Relaxed structures: Fm-3m TiC(100) on Pm-3m LaZn(100)

8 cells of TiC(100) on 5 of LaZn(100), with [010] along [012]; the film is strained by −3.4% and −3.4% in the plane and +1.8% along its normal. The learned potential PET-MAD placed the film on the substrate, for up to three pairs of terminations. DFT then relaxed up to 6 Å on each side of the interface, with the rest of the substrate held and the rest of the film rigid, and the same atoms of each slab alone.

The interface (48 C, 20 La, 48 Ti and 20 Zn atoms), relaxed in r2SCAN+rVV10:
136
Lattice="3.7364 7.4728 0 -7.4728 3.7364 0 0 0 40.32" pbc="T T F"
La -3.738 3.726 7.398
La -0.001 3.726 7.398
La -3.738 7.463 7.398
La -0.001 7.463 7.398
La -3.738 11.199 7.398
Zn -1.865 1.863 9.024
Zn -5.602 5.599 9.024
Zn -1.865 5.599 9.024
Zn 1.871 5.599 9.024
Zn -1.865 9.336 9.024
La -3.738 3.735 10.977
La -0.001 3.735 10.977
La -3.738 7.472 10.977
La -0.001 7.472 10.977
La 3.735 7.472 10.977
Zn -1.868 1.868 12.77
Zn -5.605 5.605 12.77
Zn -1.868 5.605 12.77
Zn 1.868 5.605 12.77
Zn -1.868 9.341 12.77
La 0 0 14.638
La -3.736 3.736 14.638
La 0 3.736 14.638
La -3.736 7.473 14.638
La 0 7.473 14.638
Zn -1.834 9.402 16.536
Zn 1.915 5.099 16.607
Zn -1.936 5.432 16.582
Zn -5.451 5.822 16.62
Zn -1.978 2.544 16.799
La 0.231 7.413 17.692
La 3.46 7.61 17.661
La -3.631 4.252 18.998
La -3.905 7.647 19.023
La 0.252 3.102 19.164
Zn -2.44 1.601 19.975
Zn -0.949 5.939 19.957
Zn 1.976 6.486 20.049
Zn -1.278 8.768 19.954
Zn -6.396 3.595 20.105
C -4.449 7.496 21.744
C 0.221 2.827 21.799
C -3.523 4.679 21.752
C -2.573 1.891 22.009
Ti -1.651 3.757 22.037
Ti -5.382 5.625 22.013
C -0.72 5.631 21.973
C -1.657 8.434 21.991
Ti -0.708 0.958 22.084
Ti -4.443 2.829 22.112
C -6.322 3.754 22.075
Ti 1.157 4.691 22.062
Ti -2.597 6.558 22.057
C 2.081 6.556 22.061
Ti 0.217 7.495 22.109
Ti -3.524 9.355 22.1
C -1.65 3.761 24.146
C -5.38 5.634 24.138
C -0.71 0.963 24.18
Ti -2.577 1.892 24.22
C -4.446 2.829 24.184
Ti 0.223 2.827 24.228
Ti -6.316 3.766 24.22
Ti -3.519 4.698 24.242
C 1.155 4.682 24.155
Ti -0.722 5.619 24.214
C -2.593 6.553 24.152
Ti 2.086 6.555 24.22
Ti -4.454 7.485 24.244
C 0.216 7.492 24.191
Ti -1.65 8.425 24.224
C -3.52 9.351 24.183
Ti -0.715 0.954 26.384
C -2.582 1.891 26.381
Ti -4.451 2.822 26.391
C 0.22 2.822 26.362
C -6.319 3.758 26.383
Ti -1.649 3.756 26.392
C -3.517 4.692 26.362
Ti 1.151 4.691 26.393
Ti -5.387 5.625 26.397
C -0.717 5.623 26.371
Ti -2.583 6.558 26.395
C 2.085 6.558 26.384
C -4.455 7.49 26.365
Ti 0.219 7.493 26.383
C -1.652 8.426 26.377
Ti -3.518 9.363 26.387
C -0.715 0.953 28.58
Ti -2.585 1.889 28.565
C -4.451 2.821 28.58
Ti 0.217 2.823 28.565
Ti -6.321 3.757 28.565
C -1.649 3.755 28.58
Ti -3.519 4.691 28.565
C 1.153 4.69 28.58
C -5.386 5.624 28.58
Ti -0.717 5.625 28.565
C -2.583 6.558 28.58
Ti 2.086 6.559 28.565
Ti -4.453 7.493 28.565
C 0.219 7.492 28.58
Ti -1.651 8.428 28.565
C -3.517 9.36 28.58
Ti -0.716 0.955 30.74
Ti -4.452 2.823 30.74
Ti -1.65 3.757 30.74
Ti 1.153 4.691 30.74
Ti -5.386 5.625 30.74
Ti -2.584 6.56 30.74
Ti 0.218 7.494 30.74
Ti -3.518 9.362 30.74
C -2.584 1.887 30.765
C 0.218 2.821 30.765
C -6.321 3.756 30.765
C -3.519 4.69 30.765
C -0.716 5.624 30.765
C 2.086 6.558 30.765
C -4.453 7.492 30.765
C -1.65 8.426 30.765
Ti -2.584 1.888 32.87
Ti 0.218 2.822 32.87
Ti -6.321 3.757 32.87
Ti -3.518 4.691 32.87
Ti -0.716 5.625 32.87
Ti 2.086 6.559 32.87
Ti -4.452 7.493 32.87
Ti -1.65 8.427 32.87
C -0.715 0.955 32.987
C -4.452 2.823 32.987
C -1.649 3.757 32.987
C 1.153 4.691 32.987
C -5.386 5.625 32.987
C -2.583 6.559 32.987
C 0.219 7.493 32.987
C -3.518 9.361 32.987

The strained slab of Fm-3m TiC(100) alone (48 C and 48 Ti atoms), relaxed in r2SCAN+rVV10:
96
Lattice="3.7364 7.4728 0 -7.4728 3.7364 0 0 0 25.6" pbc="T T F"
C -2.576 1.884 7.285
C 0.226 2.818 7.283
C -6.313 3.752 7.285
C -3.511 4.686 7.283
C -0.708 5.62 7.285
C 2.094 6.554 7.283
C -4.445 7.488 7.285
C -1.642 8.422 7.283
Ti -0.708 0.95 7.392
Ti -4.445 2.818 7.392
Ti -1.642 3.752 7.392
Ti 1.16 4.686 7.392
Ti -5.379 5.62 7.392
Ti -2.577 6.554 7.392
Ti 0.226 7.488 7.392
Ti -3.511 9.357 7.392
C -0.708 0.95 9.502
Ti -2.576 1.884 9.537
C -4.445 2.818 9.502
Ti 0.226 2.818 9.537
Ti -6.313 3.752 9.536
C -1.642 3.752 9.502
Ti -3.511 4.686 9.537
C 1.16 4.686 9.502
C -5.379 5.62 9.502
Ti -0.708 5.62 9.536
C -2.576 6.554 9.502
Ti 2.094 6.554 9.537
Ti -4.445 7.488 9.537
C 0.226 7.488 9.502
Ti -1.642 8.422 9.537
C -3.511 9.356 9.502
Ti -0.708 0.949 11.712
C -2.577 1.884 11.695
Ti -4.445 2.818 11.712
C 0.226 2.818 11.695
C -6.313 3.752 11.695
Ti -1.642 3.752 11.712
C -3.511 4.686 11.695
Ti 1.16 4.686 11.712
Ti -5.379 5.62 11.712
C -0.708 5.62 11.695
Ti -2.577 6.554 11.712
C 2.094 6.554 11.695
C -4.445 7.488 11.695
Ti 0.226 7.488 11.712
C -1.642 8.422 11.695
Ti -3.511 9.356 11.712
C -0.707 0.949 13.905
Ti -2.577 1.884 13.89
C -4.444 2.817 13.905
Ti 0.225 2.818 13.89
Ti -6.313 3.752 13.89
C -1.641 3.751 13.905
Ti -3.511 4.686 13.89
C 1.161 4.685 13.905
C -5.378 5.619 13.905
Ti -0.709 5.62 13.89
C -2.575 6.553 13.905
Ti 2.094 6.555 13.89
Ti -4.445 7.489 13.89
C 0.227 7.487 13.905
Ti -1.643 8.423 13.89
C -3.509 9.355 13.905
Ti -0.708 0.95 16.066
C -2.576 1.883 16.09
Ti -4.444 2.818 16.066
C 0.226 2.817 16.09
C -6.313 3.751 16.09
Ti -1.642 3.753 16.066
C -3.511 4.685 16.09
Ti 1.16 4.687 16.066
Ti -5.378 5.621 16.066
C -0.708 5.619 16.09
Ti -2.576 6.555 16.066
C 2.094 6.553 16.09
C -4.445 7.487 16.09
Ti 0.226 7.489 16.066
C -1.642 8.421 16.09
Ti -3.51 9.357 16.066
Ti -2.576 1.884 18.195
Ti 0.226 2.818 18.195
Ti -6.313 3.752 18.195
Ti -3.51 4.686 18.195
Ti -0.708 5.62 18.195
Ti 2.094 6.554 18.195
Ti -4.444 7.488 18.195
Ti -1.642 8.422 18.195
C -0.707 0.95 18.312
C -4.444 2.818 18.312
C -1.641 3.752 18.312
C 1.161 4.686 18.312
C -5.378 5.62 18.312
C -2.576 6.554 18.312
C 0.227 7.489 18.312
C -3.51 9.357 18.312

The interface (48 C, 20 La, 48 Ti and 20 Zn atoms), relaxed in r2SCAN+rVV10:
136
Lattice="3.7364 7.4728 0 -7.4728 3.7364 0 0 0 40.32" pbc="T T F"
Zn -1.862 1.861 7.026
Zn -5.598 5.598 7.026
Zn -1.862 5.598 7.026
Zn 1.875 5.598 7.026
Zn -1.862 9.334 7.026
La -3.733 3.729 8.691
La 0.003 3.729 8.691
La -3.733 7.466 8.691
La 0.003 7.466 8.691
La -3.733 11.202 8.691
Zn -1.861 1.869 10.551
Zn -5.597 5.605 10.551
Zn -1.861 5.605 10.551
Zn 1.876 5.605 10.551
Zn -1.861 9.342 10.551
La 0 0 12.417
La -3.736 3.736 12.417
La 0 3.736 12.417
La -3.736 7.473 12.417
La 0 7.473 12.417
Zn -1.868 1.868 14.285
Zn -5.605 5.605 14.285
Zn -1.868 5.605 14.285
Zn 1.868 5.605 14.285
Zn -1.868 9.341 14.285
La -3.737 3.734 16.006
La -0.011 0.041 16.143
La 0.01 3.7 16.143
La -3.699 7.482 16.147
La -0.044 7.461 16.148
Zn -2.024 1.937 17.931
Zn -1.948 5.445 17.934
Zn -5.452 5.526 17.932
Zn 1.866 5.604 17.854
Zn -1.802 9.495 17.932
La 0.235 3.638 19.721
La -0.104 7.226 19.726
La 3.49 7.56 19.73
La -3.653 7.704 19.726
La -3.74 3.734 19.949
C -1.905 2.821 22.207
C 0.884 3.715 22.202
C -5.644 4.624 22.203
C -2.872 5.59 22.203
C -0.043 6.537 22.199
C 2.778 7.466 22.196
C -3.765 8.38 22.201
C -0.939 9.324 22.204
Ti 1.833 5.59 22.389
Ti -0.038 1.855 22.497
Ti -1.002 4.679 22.468
Ti -4.731 6.493 22.468
Ti -1.904 7.457 22.497
Ti 0.921 8.424 22.472
Ti -2.807 10.236 22.471
Ti -3.775 3.721 22.626
C -0.037 1.854 24.546
C -0.976 4.665 24.536
C 1.832 5.59 24.501
C -4.716 6.519 24.535
C -1.905 7.458 24.547
C 0.906 8.397 24.537
C -2.834 10.251 24.537
C -3.774 3.722 24.616
Ti 0.897 3.729 24.609
Ti -0.029 6.524 24.61
Ti 2.767 7.451 24.611
Ti -3.78 8.391 24.61
Ti -1.898 2.789 24.651
Ti -5.649 4.655 24.651
Ti -2.84 5.597 24.65
Ti -0.97 9.319 24.652
C 0.896 3.725 26.746
C -0.034 6.525 26.746
C 2.766 7.455 26.746
C -3.776 8.391 26.746
Ti -0.037 1.854 26.786
C -1.901 2.788 26.756
Ti -3.773 3.722 26.8
C -5.646 4.656 26.756
Ti -0.966 4.659 26.784
C -2.84 5.594 26.756
Ti 1.831 5.59 26.774
Ti -4.711 6.529 26.784
Ti -1.905 7.458 26.786
Ti 0.9 8.387 26.784
C -0.971 9.322 26.756
Ti -2.845 10.257 26.784
Ti -1.906 2.788 28.949
Ti 0.896 3.722 28.949
Ti -5.642 4.656 28.949
Ti -2.84 5.59 28.949
Ti -0.038 6.525 28.949
Ti 2.764 7.459 28.949
Ti -3.774 8.393 28.949
Ti -0.972 9.327 28.949
C -0.036 1.853 28.964
C -3.772 3.721 28.964
C -0.97 4.655 28.964
C 1.832 5.589 28.964
C -4.707 6.523 28.964
C -1.904 7.457 28.964
C 0.898 8.391 28.964
C -2.838 10.259 28.964
Ti -0.037 1.854 31.124
C -1.905 2.787 31.149
Ti -3.773 3.723 31.124
C 0.897 3.721 31.149
C -5.642 4.655 31.149
Ti -0.971 4.657 31.124
C -2.84 5.589 31.149
Ti 1.831 5.591 31.124
Ti -4.707 6.525 31.124
C -0.037 6.523 31.149
Ti -1.905 7.459 31.124
C 2.765 7.457 31.149
C -3.774 8.391 31.149
Ti 0.897 8.393 31.124
C -0.971 9.325 31.149
Ti -2.839 10.261 31.124
Ti -1.905 2.788 33.253
Ti 0.897 3.722 33.253
Ti -5.642 4.656 33.253
Ti -2.839 5.59 33.253
Ti -0.037 6.524 33.253
Ti 2.765 7.458 33.253
Ti -3.773 8.392 33.253
Ti -0.971 9.326 33.253
C -0.036 1.854 33.371
C -3.773 3.722 33.371
C -0.971 4.656 33.371
C 1.832 5.59 33.371
C -4.707 6.524 33.371
C -1.905 7.459 33.371
C 0.898 8.393 33.371
C -2.839 10.261 33.371
